Relaxed structures from a DFT study of the reaction O-Ru(EtCp)* + O3 → O-Ru(EtCpO3)* (oxidant's insertion; following O-H* + Ru(EtCp)(dmpd) → O-Ru(EtCp)* + Hdmpd; the grafted Ru is bonded to one O and one OH of the surface; dmpd = 2,4-dimethylpentadienyl) on α-cristobalite SiO2(101) with 4.9 single silanols per nm²

They can include metastable forms and reference structures, such as a clean host or a free molecule. Learned potentials proposed many of the starting structures, and made any amorphous part.

A slab (C7H24O67RuSi32), relaxed in r2SCAN+rVV10 with the first 40 atoms held:
131
Lattice="12.8567 0 0 -2.0524 12.6918 0 0 0 27.5" pbc="T T F"
H 7.08 2.814 6
H 3.353 5.987 6
H -0.375 9.16 6
H 8.755 12.333 6
H 1.73 0.184 6.474
H 10.859 3.357 6.474
H 7.132 6.53 6.474
H 3.405 9.703 6.474
O 5.86 1.102 7.332
O 2.133 4.275 7.332
O 11.262 7.448 7.332
O 7.535 10.621 7.332
Si 6.589 2.542 7.355
Si 2.862 5.715 7.355
Si -0.866 8.888 7.355
Si 8.264 12.061 7.355
Si 2.254 0.295 7.843
O 9.267 0.518 7.773
Si 11.383 3.467 7.843
O 5.539 3.691 7.773
Si 7.656 6.64 7.843
O 1.812 6.864 7.773
Si 3.929 9.813 7.843
O 10.941 10.037 7.773
O 0 2.816 7.898
O 9.129 5.989 7.898
O 5.402 9.162 7.898
O 1.675 12.335 7.898
Si 5.232 0.017 8.345
O 2.383 1.84 8.29
Si 1.505 3.19 8.345
O 11.512 5.013 8.29
Si 10.634 6.363 8.345
O 7.785 8.186 8.29
Si 6.907 9.536 8.345
O 4.058 11.358 8.29
O 7.806 2.577 8.414
O 4.078 5.75 8.414
O 0.351 8.923 8.414
O 9.481 12.096 8.414
Si 5.376 4.891 8.848
Si 1.655 8.062 8.85
Si 9.104 1.72 8.852
O 10.408 2.672 8.865
O 6.679 5.846 8.865
O 2.949 9.028 8.864
Si 10.778 11.239 8.858
O -0.774 12.191 8.862
O 5.249 0.673 9.824
O 1.535 3.819 9.824
O 10.615 6.989 9.836
O 6.948 10.21 9.803
O 5.156 4.305 10.334
O 1.523 7.446 10.34
O 8.897 1.148 10.351
O 10.584 10.695 10.37
O 5.531 8.512 11.208
Si 6.284 9.942 11.234
O 1.664 11.753 11.176
Si 4.544 0.453 11.256
O 0.047 2.228 11.297
Si 0.874 3.625 11.277
Si 10.028 6.794 11.331
O 9.27 5.366 11.409
O 5.215 11.121 11.548
O 3.578 1.677 11.633
O -0.107 4.867 11.573
O 9.01 8.004 11.681
Si 5.7 4.508 11.845
Si 9.396 1.349 11.879
Si 1.994 7.712 11.866
Si 11.05 10.907 11.91
O 7.16 3.855 11.999
O 10.862 0.715 12.09
O 2.068 9.304 12.136
O -0.336 10.272 12.141
O 5.842 6.079 12.194
O 3.477 7.164 12.203
O 9.514 2.895 12.301
Si 1.216 10.665 12.29
O -1.667 12.472 12.301
O 5.712 0.389 12.39
Si 12.391 1.15 12.398
O 2.043 3.642 12.39
Si 8.662 4.272 12.445
O 11.249 6.857 12.388
Si 5.052 7.469 12.36
O 7.427 10.024 12.362
Si 5.005 12.264 12.659
O 8.336 0.53 12.818
Si 3.371 2.808 12.789
O 4.661 3.776 12.843
Si -0.315 5.951 12.763
Si 8.727 9.145 12.807
O 0.961 6.964 12.853
O 10.006 10.144 12.878
O 1.606 11.33 13.722
O 5.383 8.134 13.817
O -0.213 1.751 13.889
O 8.635 4.801 13.958
H 12.398 2.67 14.062
O -0.531 5.106 14.119
H 6.33 8.126 14.066
O 4.715 11.438 14.106
O 8.266 8.524 14.218
H 5.362 10.729 14.244
O 3.18 2.15 14.255
H 2.285 1.85 14.449
H 9.33 5.349 14.36
H 8.866 7.852 14.704
H -0.744 5.68 14.902
Ru 2.832 10.651 15.005
H -0.426 11.421 15.145
H 3.37 7.818 15.214
O 9.821 6.848 15.323
H 0.817 8.665 15.393
O 10.837 7.674 15.704
C 3.017 8.651 15.803
O -0.852 7.069 15.855
C 1.665 9.12 15.889
H -1.072 10.022 16.017
C -0.711 11.045 16.129
H -1.54 11.651 16.494
C 3.829 9.498 16.605
H 4.906 9.436 16.677
C 1.643 10.3 16.709
C 3.016 10.532 17.132
C 0.462 11.123 17.098
H 0.79 12.159 17.228
H 3.345 11.36 17.741
H 0.148 10.778 18.092

A slab (C7H24O67RuSi32), relaxed in r2SCAN+rVV10 with the first 40 atoms held:
131
Lattice="12.8567 0 0 -2.0524 12.6918 0 0 0 27.5" pbc="T T F"
H 7.08 2.814 6
H 3.353 5.987 6
H -0.375 9.16 6
H 8.755 12.333 6
H 1.73 0.184 6.474
H 10.859 3.357 6.474
H 7.132 6.53 6.474
H 3.405 9.703 6.474
O 5.86 1.102 7.332
O 2.133 4.275 7.332
O 11.262 7.448 7.332
O 7.535 10.621 7.332
Si 6.589 2.542 7.355
Si 2.862 5.715 7.355
Si -0.866 8.888 7.355
Si 8.264 12.061 7.355
Si 2.254 0.295 7.843
O 9.267 0.518 7.773
Si 11.383 3.467 7.843
O 5.539 3.691 7.773
Si 7.656 6.64 7.843
O 1.812 6.864 7.773
Si 3.929 9.813 7.843
O 10.941 10.037 7.773
O 0 2.816 7.898
O 9.129 5.989 7.898
O 5.402 9.162 7.898
O 1.675 12.335 7.898
Si 5.232 0.017 8.345
O 2.383 1.84 8.29
Si 1.505 3.19 8.345
O 11.512 5.013 8.29
Si 10.634 6.363 8.345
O 7.785 8.186 8.29
Si 6.907 9.536 8.345
O 4.058 11.358 8.29
O 7.806 2.577 8.414
O 4.078 5.75 8.414
O 0.351 8.923 8.414
O 9.481 12.096 8.414
Si 5.375 4.89 8.846
Si 1.655 8.061 8.849
Si 9.103 1.721 8.855
O 10.409 2.672 8.865
O 6.679 5.845 8.866
O 2.949 9.029 8.863
Si 10.779 11.239 8.854
O -0.774 12.193 8.862
O 5.264 0.682 9.818
O 1.517 3.824 9.828
O 10.608 6.985 9.827
O 6.963 10.198 9.814
O 5.14 4.297 10.326
O 1.532 7.443 10.341
O 8.9 1.159 10.36
O 10.59 10.686 10.361
O 1.683 11.751 11.147
Si 4.565 0.449 11.249
O 5.571 8.491 11.217
O 0.054 2.254 11.335
Si 0.894 3.643 11.303
Si 10.053 6.808 11.332
Si 6.319 9.923 11.255
O 9.333 5.372 11.497
O 3.593 1.664 11.636
O 5.242 11.093 11.58
O -0.062 4.889 11.654
O 9.022 8.014 11.653
Si 5.729 4.483 11.823
Si 9.406 1.348 11.889
O 7.196 3.836 11.91
Si 2.03 7.719 11.857
Si 11.074 10.905 11.892
O 10.874 0.711 12.082
O 2.107 9.314 12.112
O -0.311 10.267 12.112
O 5.874 6.051 12.182
O 3.509 7.157 12.185
O 9.525 2.886 12.342
O 11.315 6.959 12.324
Si 1.239 10.666 12.261
O -1.642 12.473 12.268
O 5.731 0.372 12.381
Si 12.403 1.14 12.399
O 2.089 3.646 12.39
Si 5.087 7.439 12.355
O 7.448 9.99 12.404
Si 8.66 4.261 12.478
Si 5.02 12.25 12.674
O 8.354 0.513 12.828
Si 3.406 2.798 12.791
O 4.713 3.746 12.84
Si -0.3 6.029 12.789
Si 8.775 9.13 12.809
O 1.014 6.993 12.876
O 10.035 10.151 12.87
O 1.62 11.338 13.694
O 5.411 8.077 13.827
O -0.204 1.691 13.912
O 8.521 4.742 13.991
H 12.344 2.579 14.127
H 6.349 8.036 14.09
O 4.705 11.451 14.134
O -0.627 5.339 14.204
O 8.412 8.455 14.226
O 3.214 2.146 14.259
H 5.397 10.805 14.34
H 2.326 1.826 14.45
H 9.099 5.396 14.468
H 11.458 5.793 14.65
H 9.057 7.759 14.586
O 10.062 6.616 15.037
H 3.308 7.729 15.039
Ru 2.81 10.582 14.968
H -0.477 11.352 15.037
H 0.768 8.613 15.144
C 2.942 8.534 15.657
C 1.593 9.015 15.716
H -1.155 9.907 15.815
C -0.793 10.922 15.988
H -1.63 11.51 16.362
O 10.184 6.835 16.469
C 3.727 9.324 16.541
C 1.545 10.144 16.601
H 4.799 9.241 16.654
O 11.208 7.536 16.76
C 0.349 10.942 16.998
C 2.902 10.336 17.09
H 0.67 11.967 17.205
H 3.212 11.123 17.762
H 0.004 10.531 17.955

A slab (C7H24O67RuSi32), relaxed in r2SCAN+rVV10 with the first 40 atoms held:
131
Lattice="12.8567 0 0 -2.0524 12.6918 0 0 0 27.5" pbc="T T F"
H 7.08 2.814 6
H 3.353 5.987 6
H -0.375 9.16 6
H 8.755 12.333 6
H 1.73 0.184 6.474
H 10.859 3.357 6.474
H 7.132 6.53 6.474
H 3.405 9.703 6.474
O 5.86 1.102 7.332
O 2.133 4.275 7.332
O 11.262 7.448 7.332
O 7.535 10.621 7.332
Si 6.589 2.542 7.355
Si 2.862 5.715 7.355
Si -0.866 8.888 7.355
Si 8.264 12.061 7.355
Si 2.254 0.295 7.843
O 9.267 0.518 7.773
Si 11.383 3.467 7.843
O 5.539 3.691 7.773
Si 7.656 6.64 7.843
O 1.812 6.864 7.773
Si 3.929 9.813 7.843
O 10.941 10.037 7.773
O 0 2.816 7.898
O 9.129 5.989 7.898
O 5.402 9.162 7.898
O 1.675 12.335 7.898
Si 5.232 0.017 8.345
O 2.383 1.84 8.29
Si 1.505 3.19 8.345
O 11.512 5.013 8.29
Si 10.634 6.363 8.345
O 7.785 8.186 8.29
Si 6.907 9.536 8.345
O 4.058 11.358 8.29
O 7.806 2.577 8.414
O 4.078 5.75 8.414
O 0.351 8.923 8.414
O 9.481 12.096 8.414
Si 5.376 4.891 8.849
Si 1.655 8.062 8.85
Si 9.104 1.72 8.852
O 10.408 2.672 8.865
O 6.679 5.846 8.864
O 2.949 9.029 8.863
Si 10.778 11.239 8.858
O -0.774 12.191 8.862
O 5.247 0.67 9.826
O 1.535 3.82 9.824
O 10.615 6.989 9.836
O 6.951 10.21 9.802
O 5.157 4.307 10.335
O 1.523 7.446 10.34
O 8.896 1.149 10.352
O 10.584 10.695 10.37
O 5.526 8.514 11.203
Si 6.282 9.942 11.23
O 1.658 11.755 11.183
Si 4.543 0.453 11.258
O 0.044 2.227 11.294
Si 0.871 3.624 11.276
Si 10.025 6.794 11.33
O 9.265 5.367 11.405
O 5.214 11.124 11.538
O 3.579 1.68 11.634
O -0.111 4.865 11.572
O 9.008 8.005 11.679
Si 5.697 4.513 11.848
Si 9.393 1.351 11.88
Si 1.991 7.713 11.867
Si 11.046 10.907 11.912
O 7.156 3.858 12.006
O 10.859 0.718 12.093
O 2.063 9.306 12.136
O -0.341 10.273 12.146
O 5.84 6.084 12.196
O 3.474 7.167 12.206
O 9.509 2.897 12.303
Si 1.21 10.666 12.296
O -1.671 12.473 12.301
O 5.71 0.386 12.393
Si 12.389 1.152 12.398
O 2.04 3.642 12.39
Si 8.66 4.276 12.446
O 11.244 6.855 12.389
Si 5.049 7.474 12.359
O 7.421 10.022 12.362
Si 5.005 12.261 12.656
O 8.333 0.529 12.818
Si 3.368 2.81 12.789
O 4.656 3.782 12.844
Si -0.318 5.95 12.761
Si 8.723 9.144 12.807
O 0.958 6.962 12.85
O 9.999 10.146 12.878
O 1.602 11.325 13.731
O 5.383 8.146 13.813
O -0.214 1.757 13.887
O 8.637 4.809 13.957
H 12.399 2.677 14.058
O -0.532 5.103 14.117
H 6.331 8.132 14.062
O 4.719 11.42 14.096
O 8.262 8.52 14.215
H 5.353 10.695 14.212
O 3.177 2.151 14.255
H 2.284 1.845 14.446
H 9.331 5.363 14.356
H 8.865 7.849 14.701
H -0.734 5.675 14.904
Ru 2.841 10.641 15.001
H 3.353 7.802 15.219
H -0.407 11.423 15.19
O 9.827 6.855 15.325
H 0.813 8.669 15.447
O 10.86 7.692 15.628
O -0.843 7.076 15.837
C 3.021 8.643 15.807
C 1.675 9.122 15.922
H -1.052 10.048 16.097
C -0.678 11.068 16.185
H 4.935 9.42 16.632
C 3.858 9.491 16.584
H -1.493 11.69 16.556
C 1.68 10.31 16.728
C 3.064 10.537 17.118
C 0.515 11.148 17.132
H 0.854 12.182 17.242
H 3.412 11.37 17.711
H 0.217 10.817 18.135

A slab (C7H24O67RuSi32), relaxed in r2SCAN+rVV10 with the first 40 atoms held:
131
Lattice="12.8567 0 0 -2.0524 12.6918 0 0 0 27.5" pbc="T T F"
H 7.08 2.814 6
H 3.353 5.987 6
H -0.375 9.16 6
H 8.755 12.333 6
H 1.73 0.184 6.474
H 10.859 3.357 6.474
H 7.132 6.53 6.474
H 3.405 9.703 6.474
O 5.86 1.102 7.332
O 2.133 4.275 7.332
O 11.262 7.448 7.332
O 7.535 10.621 7.332
Si 6.589 2.542 7.355
Si 2.862 5.715 7.355
Si -0.866 8.888 7.355
Si 8.264 12.061 7.355
Si 2.254 0.294 7.843
O 9.266 0.518 7.774
Si 11.383 3.467 7.843
O 5.539 3.691 7.774
Si 7.656 6.64 7.843
O 1.812 6.864 7.774
Si 3.929 9.813 7.843
O 10.942 10.037 7.774
O 0 2.816 7.898
O 9.129 5.989 7.898
O 5.402 9.162 7.898
O 1.675 12.335 7.898
Si 5.232 0.017 8.345
O 2.383 1.84 8.29
Si 1.505 3.19 8.345
O 11.512 5.013 8.29
Si 10.634 6.363 8.345
O 7.785 8.186 8.29
Si 6.907 9.536 8.345
O 4.058 11.358 8.29
O 7.806 2.577 8.414
O 4.078 5.75 8.414
O 0.351 8.923 8.414
O 9.48 12.096 8.414
Si 1.653 8.068 8.849
Si 9.102 1.717 8.855
O 10.407 2.67 8.867
Si 5.378 4.893 8.86
O 6.681 5.847 8.863
O 2.955 9.023 8.862
Si 10.778 11.237 8.851
O -0.777 12.194 8.863
O 5.281 0.685 9.809
O 1.489 3.797 9.846
O 10.651 6.987 9.832
O 6.952 10.178 9.82
O 10.573 10.647 10.34
O 8.881 1.138 10.351
O 5.189 4.355 10.373
O 1.475 7.507 10.35
O 1.674 11.729 11.102
Si 4.546 0.429 11.214
O 5.501 8.476 11.206
Si 6.272 9.897 11.244
O 0.005 2.215 11.347
Si 0.838 3.607 11.314
O 9.208 5.306 11.255
Si 9.986 6.73 11.275
O 3.562 1.652 11.552
O 8.956 7.937 11.602
O 5.22 11.088 11.556
O -0.115 4.865 11.653
Si 9.352 1.314 11.891
Si 5.644 4.542 11.921
Si 1.937 7.782 11.878
Si 11.051 10.869 11.871
O 10.813 0.681 12.117
O -0.328 10.268 12.108
O 7.119 3.938 12.16
O 3.4 7.168 12.163
O 2.073 9.358 12.208
O -1.703 12.438 12.229
O 9.458 2.87 12.298
O 5.751 6.102 12.337
Si 1.211 10.727 12.302
O 5.699 0.384 12.362
Si 12.345 1.104 12.414
O 2.011 3.578 12.429
Si 8.673 4.278 12.397
O 11.125 6.759 12.417
Si 4.953 7.498 12.391
O 7.416 9.94 12.389
Si 8.741 9.071 12.739
Si 4.964 12.219 12.672
O 8.289 0.503 12.828
Si 3.342 2.721 12.756
O 4.599 3.731 12.845
Si -0.355 5.99 12.807
O 0.864 7.06 12.837
O 10.01 10.071 12.825
O 1.531 11.509 13.673
O 5.228 8.299 13.799
O 12.452 1.653 13.932
O 8.916 4.962 13.858
H 3.257 0.955 14.103
O 3.093 1.909 14.143
H 5.052 10.509 14.115
O 4.613 11.377 14.078
H 0.432 2.029 14.225
H 9.801 4.864 14.233
H 6.11 8.156 14.171
O 8.396 8.359 14.166
O -0.57 5.338 14.261
H 8.762 7.479 14.312
H 0.185 5.448 14.9
H -0.642 11.32 14.877
O 2.537 5.488 14.959
Ru 2.682 10.849 15.132
O 3.675 6.052 15.155
H 0.749 8.863 15.638
O 1.553 5.899 15.756
H 3.304 8.122 15.853
C -0.991 11.196 15.902
H -1.327 10.166 16.027
H -1.853 11.847 16.044
C 1.511 9.443 16.14
C 2.891 9.043 16.248
C 1.356 10.733 16.752
H 0.384 12.608 16.794
C 0.113 11.551 16.891
C 3.585 10.06 16.959
H 4.648 10.082 17.148
C 2.672 11.118 17.226
H 2.908 12.061 17.698
H -0.25 11.428 17.919

A slab (C7H24O64RuSi32), relaxed in r2SCAN+rVV10 with the first 40 atoms held:
128
Lattice="12.8567 0 0 -2.0524 12.6918 0 0 0 27.5" pbc="T T F"
H 7.08 2.814 6
H 3.353 5.987 6
H -0.375 9.16 6
H 8.755 12.333 6
H 1.73 0.184 6.474
H 10.859 3.357 6.474
H 7.132 6.53 6.474
H 3.405 9.703 6.474
O 5.86 1.102 7.332
O 2.133 4.275 7.332
O 11.262 7.448 7.332
O 7.535 10.621 7.332
Si 6.589 2.542 7.355
Si 2.862 5.715 7.355
Si -0.866 8.888 7.355
Si 8.264 12.061 7.355
Si 2.254 0.294 7.843
O 9.266 0.518 7.774
Si 11.383 3.467 7.843
O 5.539 3.691 7.774
Si 7.656 6.64 7.843
O 1.812 6.864 7.774
Si 3.929 9.813 7.843
O 10.942 10.037 7.774
O 0 2.816 7.898
O 9.129 5.989 7.898
O 5.402 9.162 7.898
O 1.675 12.335 7.898
Si 5.232 0.017 8.345
O 2.383 1.84 8.29
Si 1.505 3.19 8.345
O 11.512 5.013 8.29
Si 10.634 6.363 8.345
O 7.785 8.186 8.29
Si 6.907 9.536 8.345
O 4.058 11.358 8.29
O 7.806 2.577 8.414
O 4.078 5.75 8.414
O 0.351 8.923 8.414
O 9.48 12.096 8.414
Si 9.105 1.719 8.853
O 10.406 2.675 8.864
Si 5.376 4.889 8.854
O 6.678 5.847 8.865
Si 1.652 8.067 8.857
O 2.957 9.018 8.862
Si 10.78 11.238 8.852
O -0.779 12.196 8.862
O 5.282 0.702 9.795
O 1.515 3.817 9.835
O 10.649 7 9.827
O 6.9 10.171 9.832
O 5.178 4.3 10.346
O 10.577 10.659 10.346
O 8.923 1.147 10.358
O 1.478 7.514 10.367
O 1.705 11.709 11.072
Si 4.536 0.428 11.192
O 9.153 5.37 11.246
O -0.007 2.227 11.278
Si 0.841 3.609 11.282
Si 9.96 6.776 11.262
O 5.463 8.527 11.297
Si 6.241 9.946 11.284
O 3.519 1.644 11.494
O -0.122 4.865 11.608
O 8.956 8.001 11.583
O 5.22 11.152 11.631
Si 9.371 1.377 11.898
Si 5.619 4.505 11.891
Si 1.915 7.79 11.907
Si 11.068 10.891 11.874
O -0.315 10.303 12.117
O 10.829 0.766 12.2
O 7.101 3.927 12.158
O 3.369 7.161 12.226
O 2.042 9.357 12.246
O -1.697 12.466 12.219
O 5.697 0.473 12.327
O 9.48 2.946 12.259
O 5.711 6.074 12.252
Si 1.23 10.769 12.334
Si 12.384 1.145 12.4
O 1.989 3.577 12.425
Si 8.644 4.322 12.381
O 11.107 6.791 12.402
Si 4.934 7.476 12.422
O 7.416 9.991 12.399
Si 3.312 2.684 12.719
Si 8.74 9.121 12.735
Si 4.954 12.328 12.707
O 8.296 0.599 12.836
O 4.573 3.698 12.828
Si -0.393 5.98 12.751
O 10.015 10.11 12.834
O 0.836 7.026 12.851
O 1.57 11.606 13.643
O 8.88 5.004 13.845
O -0.205 1.77 13.881
O 5.225 8.092 13.901
H 3.277 0.894 14.044
O 3.022 1.836 14.077
H 0.712 1.714 14.183
H 9.786 4.957 14.179
O -0.722 5.261 14.176
H 6.155 8.116 14.164
O 8.393 8.388 14.152
O 4.582 11.659 14.179
H 8.761 7.509 14.295
H -0.268 4.437 14.378
H 5.271 11.136 14.602
H -0.452 11.684 15.076
Ru 2.686 10.778 15.161
H 3.059 7.989 15.358
H 0.542 8.97 15.456
C 2.734 8.844 15.932
C 1.395 9.372 15.985
H -1.322 10.465 16.008
C -0.846 11.446 16.065
H -1.621 12.172 16.316
C 3.58 9.662 16.75
C 1.413 10.557 16.792
H 4.635 9.512 16.921
C 0.271 11.467 17.104
H 0.664 12.484 17.209
C 2.778 10.729 17.252
H 3.125 11.551 17.862
H -0.131 11.196 18.089

A slab (C7H24O67RuSi32), relaxed in r2SCAN+rVV10 with the first 40 atoms held:
131
Lattice="12.8567 0 0 -2.0524 12.6918 0 0 0 27.5" pbc="T T F"
H 7.08 2.814 6
H 3.353 5.987 6
H -0.375 9.16 6
H 8.755 12.333 6
H 1.73 0.184 6.474
H 10.859 3.357 6.474
H 7.132 6.53 6.474
H 3.405 9.703 6.474
O 5.86 1.102 7.332
O 2.133 4.275 7.332
O 11.262 7.448 7.332
O 7.535 10.621 7.332
Si 6.589 2.542 7.355
Si 2.862 5.715 7.355
Si -0.866 8.888 7.355
Si 8.264 12.061 7.355
Si 2.254 0.295 7.843
O 9.267 0.518 7.773
Si 11.383 3.467 7.843
O 5.539 3.691 7.773
Si 7.656 6.64 7.843
O 1.812 6.864 7.773
Si 3.929 9.813 7.843
O 10.941 10.037 7.773
O 0 2.816 7.898
O 9.129 5.989 7.898
O 5.402 9.162 7.898
O 1.675 12.335 7.898
Si 5.232 0.017 8.345
O 2.383 1.84 8.29
Si 1.505 3.19 8.345
O 11.512 5.013 8.29
Si 10.634 6.363 8.345
O 7.785 8.186 8.29
Si 6.907 9.536 8.345
O 4.058 11.358 8.29
O 7.806 2.577 8.414
O 4.078 5.75 8.414
O 0.351 8.923 8.414
O 9.481 12.096 8.414
Si 1.649 8.071 8.832
Si 9.105 1.718 8.853
O 10.407 2.673 8.865
Si 5.378 4.894 8.86
O 6.681 5.849 8.864
O 2.958 9.016 8.865
Si 10.781 11.235 8.854
O -0.777 12.195 8.861
O 5.27 0.65 9.825
O 1.491 3.814 9.84
O 10.659 6.993 9.829
O 6.95 10.158 9.829
O 8.906 1.14 10.349
O 1.415 7.485 10.311
O 10.608 10.634 10.342
O 5.193 4.375 10.383
O 9.225 5.306 11.242
Si 4.595 0.429 11.269
O 0.118 2.146 11.328
Si 0.872 3.576 11.316
Si 10.002 6.729 11.275
O 5.534 8.495 11.299
Si 6.308 9.921 11.279
O 1.687 11.753 11.258
O 3.629 1.678 11.586
O 8.973 7.925 11.621
O 5.258 11.11 11.574
O -0.15 4.77 11.698
Si 1.953 7.712 11.808
Si 9.416 1.322 11.878
Si 5.678 4.543 11.923
Si -1.738 10.82 11.872
O 3.404 7.018 11.972
O 10.882 0.691 12.074
O 7.15 3.928 12.13
O 2.192 9.298 12.11
O -0.263 10.195 12.091
O -1.635 12.385 12.246
O 9.518 2.883 12.278
Si 4.902 7.445 12.348
O 5.776 0.414 12.381
Si 12.421 1.058 12.404
O 2.064 3.624 12.411
Si 8.704 4.271 12.381
O 5.783 6.103 12.376
O 11.154 6.737 12.407
O 7.467 9.947 12.401
Si 1.266 10.656 12.389
Si 5.041 12.236 12.71
O 8.364 0.533 12.831
Si 3.375 2.751 12.77
Si -0.343 5.95 12.796
O 0.906 6.977 12.78
Si 8.78 9.063 12.763
O 10.07 10.033 12.824
O 4.64 3.758 12.878
O 8.914 4.955 13.845
O 4.811 8.181 13.836
O 12.52 1.639 13.909
O 1.686 11.103 13.856
O 4.814 11.345 14.068
O 3.052 1.991 14.168
O 8.438 8.373 14.192
H 5.634 8.513 14.221
H 3.42 1.112 14.313
H 0.536 1.826 14.271
H 9.763 4.805 14.276
O -0.554 5.349 14.283
Ru 3.036 9.586 14.319
H 8.769 7.484 14.352
H 2.685 6.5 14.753
H 0.604 8.294 14.838
H 4.59 11.779 14.895
H 0.044 5.566 15.006
C 1.614 8.372 15.227
C 2.381 7.134 15.589
H 0.372 10.809 15.94
C 2.009 9.466 16.084
H 4.543 7.298 16.197
C 3.385 9.195 16.379
O 1.696 6.237 16.482
C 3.559 7.691 16.453
C 1.163 10.555 16.647
H 1.772 11.456 16.779
H 3.976 9.825 17.038
O 1.869 6.924 17.746
O 3.292 7.138 17.758
H -0.066 9.244 17.867
C 0.565 10.126 17.99
H -0.041 10.927 18.413
H 1.349 9.87 18.704

A slab (C7H24O67RuSi32), relaxed in r2SCAN+rVV10 with the first 40 atoms held:
131
Lattice="12.8567 0 0 -2.0524 12.6918 0 0 0 27.5" pbc="T T F"
H 7.08 2.814 6
H 3.353 5.987 6
H -0.375 9.16 6
H 8.755 12.333 6
H 1.73 0.184 6.474
H 10.859 3.357 6.474
H 7.132 6.53 6.474
H 3.405 9.703 6.474
O 5.86 1.102 7.332
O 2.133 4.275 7.332
O 11.262 7.448 7.332
O 7.535 10.621 7.332
Si 6.589 2.542 7.355
Si 2.862 5.715 7.355
Si -0.866 8.888 7.355
Si 8.264 12.061 7.355
Si 2.254 0.295 7.843
O 9.267 0.518 7.773
Si 11.383 3.467 7.843
O 5.539 3.691 7.773
Si 7.656 6.64 7.843
O 1.812 6.864 7.773
Si 3.929 9.813 7.843
O 10.941 10.037 7.773
O 0 2.816 7.898
O 9.129 5.989 7.898
O 5.402 9.162 7.898
O 1.675 12.335 7.898
Si 5.232 0.017 8.345
O 2.383 1.84 8.29
Si 1.505 3.19 8.345
O 11.512 5.013 8.29
Si 10.634 6.363 8.345
O 7.785 8.186 8.29
Si 6.907 9.536 8.345
O 4.058 11.358 8.29
O 7.806 2.577 8.414
O 4.078 5.75 8.414
O 0.351 8.923 8.414
O 9.481 12.096 8.414
Si 1.649 8.071 8.832
Si 9.105 1.718 8.853
O 10.407 2.673 8.865
Si 5.379 4.894 8.86
O 6.68 5.849 8.864
O 2.958 9.016 8.865
Si 10.781 11.236 8.854
O -0.777 12.195 8.861
O 5.269 0.651 9.825
O 1.491 3.814 9.84
O 10.659 6.993 9.829
O 6.951 10.159 9.828
O 8.906 1.138 10.348
O 1.415 7.481 10.31
O 10.606 10.634 10.342
O 5.195 4.372 10.382
O 9.23 5.306 11.245
Si 4.597 0.427 11.271
O 0.123 2.145 11.33
Si 0.875 3.577 11.316
Si 10.006 6.728 11.276
O 5.537 8.492 11.294
Si 6.31 9.92 11.279
O 1.691 11.749 11.253
O 3.631 1.673 11.597
O 8.976 7.924 11.624
O 5.259 11.108 11.577
O -0.148 4.77 11.7
Si 1.957 7.707 11.807
Si 9.419 1.32 11.875
Si 5.684 4.54 11.921
Si -1.736 10.819 11.87
O 3.408 7.013 11.968
O 10.885 0.685 12.068
O 7.156 3.925 12.126
O 2.197 9.293 12.104
O -0.261 10.191 12.081
O -1.631 12.384 12.246
O 9.525 2.88 12.275
Si 4.906 7.442 12.342
O 5.779 0.41 12.383
Si 12.423 1.056 12.403
O 2.069 3.627 12.409
Si 8.71 4.267 12.381
O 5.79 6.101 12.371
O 11.159 6.739 12.407
O 7.469 9.945 12.401
Si 1.268 10.649 12.38
Si 5.046 12.235 12.713
O 8.368 0.532 12.83
Si 3.378 2.754 12.774
Si -0.339 5.95 12.797
O 0.91 6.976 12.782
Si 8.783 9.063 12.764
O 10.074 10.033 12.824
O 4.646 3.757 12.878
O 8.92 4.945 13.847
O 4.815 8.177 13.83
O 1.685 11.091 13.848
O 12.513 1.637 13.908
O 4.823 11.346 14.072
O 3.047 2.009 14.178
O 8.44 8.378 14.195
H 5.638 8.509 14.216
H 3.433 1.143 14.349
H 0.525 1.837 14.271
H 9.768 4.791 14.28
O -0.55 5.344 14.283
Ru 3.046 9.584 14.307
H 8.782 7.494 14.363
H 2.643 6.502 14.76
H 0.601 8.337 14.857
H 4.606 11.777 14.904
H 0.034 5.578 15.012
C 1.617 8.398 15.235
C 2.361 7.147 15.596
H 0.387 10.799 15.944
H 2.445 12.238 15.96
C 2.04 9.487 16.089
H 4.533 7.271 16.174
C 3.561 7.684 16.441
C 3.416 9.191 16.362
O 1.669 6.272 16.505
C 1.212 10.603 16.631
C 1.99 11.887 16.89
H 4.04 9.808 17.001
H 1.333 12.674 17.263
H 0.768 10.245 17.568
H 2.779 11.741 17.63
O 1.874 6.963 17.761
O 3.301 7.144 17.752
